Relaxed surfaces of LiY2I3 (I4/mmm)

Miller indices refer to the conventional cell with roughly a = 4.0 Å, c = 21.3 Å. A slab's termination, or an adsorbate's site, needn't be the most stable one. Unless it was free, the lattice is the bulk crystal's, which may come from another functional.

A (001) slab (6 I, 2 Li and 4 Y atoms), relaxed in r2SCAN+rVV10 with the first 8 atoms held:
12
Lattice="5.6207 0 0 0 5.6207 0 0 0 27.1502" pbc="T T F"
I 0 0 10.856
I 2.81 2.81 10.856
Y 2.81 0 12.466
Y 0 2.81 12.466
Y 0 0 14.684
Y 2.81 2.81 14.684
I 2.81 0 16.294
I 0 2.81 16.294
I 2.81 0 7.668
Li 0 0 7.841
Li 0 2.81 19.31
I 2.81 2.81 19.482

A (001) slab (6 I, 2 Li and 4 Y atoms), relaxed in r2SCAN+rVV10 with the first 7 atoms held:
12
Lattice="3.9744 0 0 0 3.9744 0 0 0 35.794" pbc="T T F"
Y 0 0 11.478
I 1.987 1.987 13.087
I 0 0 16.294
Li 1.987 1.987 16.294
I 1.987 1.987 19.5
Y 0 0 21.11
Y 1.987 1.987 23.328
I 0 0 7.623
Y 1.987 1.987 9.271
I 0 0 24.938
Li 0 0 28.092
I 1.987 1.987 28.218
